Relaxed crystal structures

BeAl2SiAs4 (I-42m), relaxed in r2SCAN:
{"group": "I-42m", "cell": {"a": 5.503, "c": 11.045}, "sites": [["Be", "2a", 0, 0, 0], ["Si", "2b", 0, 0, 0.5], ["Al", "4d", 0, 0.5, 0.25], ["As", "8i", 0.244, 0.244, 0.1172]]}

BeAlAsTe (R3m), relaxed in r2SCAN:
{"group": "R3m", "cell": {"a": 4.014, "c": 19.647}, "sites": [["Be", "3a", 0, 0, 0], ["As", "3a", 0, 0, 0.114], ["Al", "3a", 0, 0, 0.4868], ["Te", "3a", 0, 0, 0.6233]]}

BeAlAsTe (R3m), relaxed in r2SCAN:
{"group": "R3m", "cell": {"a": 4.014, "c": 39.27}, "sites": [["Be", "3a", 0, 0, 0], ["As", "3a", 0, 0, 0.057], ["Al", "3a", 0, 0, 0.7436], ["As", "3a", 0, 0, 0.8074], ["Al", "3a", 0, 0, 0.4937], ["Te", "3a", 0, 0, 0.562], ["Be", "3a", 0, 0, 0.25], ["Te", "3a", 0, 0, 0.3115]]}

BeAlAsTe (P63mc), relaxed in r2SCAN:
{"group": "P6_3mc", "cell": {"a": 4.008, "c": 13.133}, "sites": [["Be", "2a", 0, 0, 0], ["As", "2a", 0, 0, 0.1704], ["Al", "2b", "1/3", "2/3", 0.23], ["Te", "2b", "1/3", "2/3", 0.4348]]}
